Relaxed structures: In0.3125Al0.6875Sb/In0.3125Al0.6875As0.25Sb0.75 on In0.3125Al0.6875Sb(001)

Each layer is strained to the substrate's lattice, and an alloy is one quasirandom cell.

Bulk In0.3125Al0.6875As0.25Sb0.75, strained in its (001) plane (11 Al, 4 As, 5 In and 12 Sb atoms), relaxed in r2SCAN+rVV10:
32
Lattice="8.8784 0 0 0 8.8784 0 0 0 12.0386" pbc="T T T"
Al 4.441 4.327 0.583
Al 8.873 4.44 0.671
Al 4.448 0.075 0.765
In 8.857 8.87 0.824
As 2.343 0.018 2.103
Sb 2.242 4.423 2.082
Sb 6.633 4.507 2.166
As 6.525 8.812 2.191
In 2.262 2.123 3.672
In 6.622 2.108 3.712
In 2.273 6.758 3.653
Al 6.603 6.802 3.667
Sb 8.812 6.808 5.231
Sb 0.026 2.083 5.318
Sb 4.508 6.709 5.34
Sb 4.419 2.185 5.427
Al 4.442 4.464 6.795
In 8.871 4.452 6.798
Al 0.11 0 6.945
Al 4.343 8.866 6.931
As 2.246 0.009 8.347
Sb 6.649 0.015 8.338
Sb 2.322 4.437 8.389
Sb 6.551 4.416 8.399
Al 2.263 6.782 9.732
Al 2.349 2.103 9.818
Al 6.625 6.678 9.81
Al 6.519 2.185 9.895
Sb 0.001 2.253 11.203
Sb 0.022 6.619 11.193
As 4.431 2.144 11.313
Sb 4.424 6.704 11.307

A superlattice of the two layers (30 Al, 6 As, 18 In and 42 Sb atoms), relaxed in r2SCAN:
96
Lattice="8.8784 0 0 0 8.8784 0 0 0 36.8699" pbc="T T T"
In 0.007 4.504 0.789
Al 4.433 4.489 0.878
In 0.007 8.819 0.867
In 4.431 8.844 0.901
Sb 6.598 4.536 2.416
Sb 2.279 4.473 2.476
Sb 6.669 8.794 2.537
Sb 2.209 8.861 2.591
Al 2.222 2.25 4.016
In 6.66 2.256 4.045
Al 6.654 6.634 4.039
Al 2.225 6.639 4.061
Sb 8.864 6.642 5.548
Sb 0.092 2.234 5.63
Sb 4.35 2.228 5.629
Sb 4.455 6.651 5.553
Al 4.443 4.461 7.087
Al 8.875 4.462 7.094
Al 4.443 8.855 7.076
Al 8.875 8.853 7.084
Sb 2.222 4.531 8.549
Sb 6.647 0.002 8.615
Sb 6.657 4.435 8.604
Sb 2.23 8.786 8.56
In 2.235 2.228 10.137
Al 6.644 2.229 10.134
Al 2.235 6.648 10.13
Al 6.645 6.647 10.127
Sb 0.012 6.65 11.584
Sb 4.429 6.578 11.648
Sb 8.792 2.22 11.687
Sb 4.526 2.297 11.748
In 0.011 4.468 13.334
Al 4.434 4.467 13.287
In 0.015 8.841 13.312
In 4.43 8.848 13.301
Sb 2.329 4.426 14.942
Sb 6.554 4.54 14.878
Sb 2.227 0.009 15.026
Sb 6.658 8.771 14.956
Al 2.266 2.234 16.517
In 6.625 2.232 16.464
Al 2.261 6.639 16.467
Al 6.62 6.639 16.496
Sb 0.004 6.569 17.909
Sb 0.065 2.293 18.023
Sb 4.437 6.678 18.033
Sb 4.387 2.183 18.145
Al 4.458 4.465 19.526
Al 8.86 4.47 19.523
Al 4.441 8.83 19.644
In 8.872 8.831 19.585
Sb 2.217 4.468 20.948
As 2.32 8.845 20.943
As 6.558 8.773 21.01
Sb 6.661 4.534 21.058
In 2.26 2.116 22.464
In 6.625 2.087 22.522
In 2.239 6.761 22.549
Al 6.632 6.811 22.537
Sb 0.03 2.075 24.123
Sb 8.801 6.812 24.12
Sb 4.415 2.181 24.224
Sb 4.513 6.712 24.172
In 8.867 4.43 25.624
Al 4.444 4.456 25.605
Al 4.342 8.873 25.74
Al 0.109 0.018 25.777
As 2.249 0.017 27.147
Sb 6.644 0.025 27.141
Sb 2.325 4.433 27.198
Sb 6.546 4.411 27.215
Al 2.261 6.792 28.52
Al 2.35 2.096 28.61
Al 6.622 6.688 28.605
Al 6.514 2.18 28.696
Sb 0.003 2.239 29.982
Sb 0.024 6.637 29.978
As 4.425 2.132 30.088
Sb 4.417 6.72 30.089
Al 4.428 4.321 31.351
Al 0.002 4.438 31.453
Al 4.444 0.085 31.597
In 8.854 -0.001 31.671
Sb 2.247 4.409 32.855
Sb 6.621 4.505 32.89
As 2.35 0.039 32.951
As 6.51 8.828 33.035
In 2.293 6.733 34.426
Al 6.58 6.75 34.418
In 2.269 2.156 34.513
In 6.612 2.171 34.503
Sb 8.797 6.703 35.914
Sb 0.002 2.185 36.112
Sb 4.518 6.595 36.111
Sb 4.44 2.3 36.253
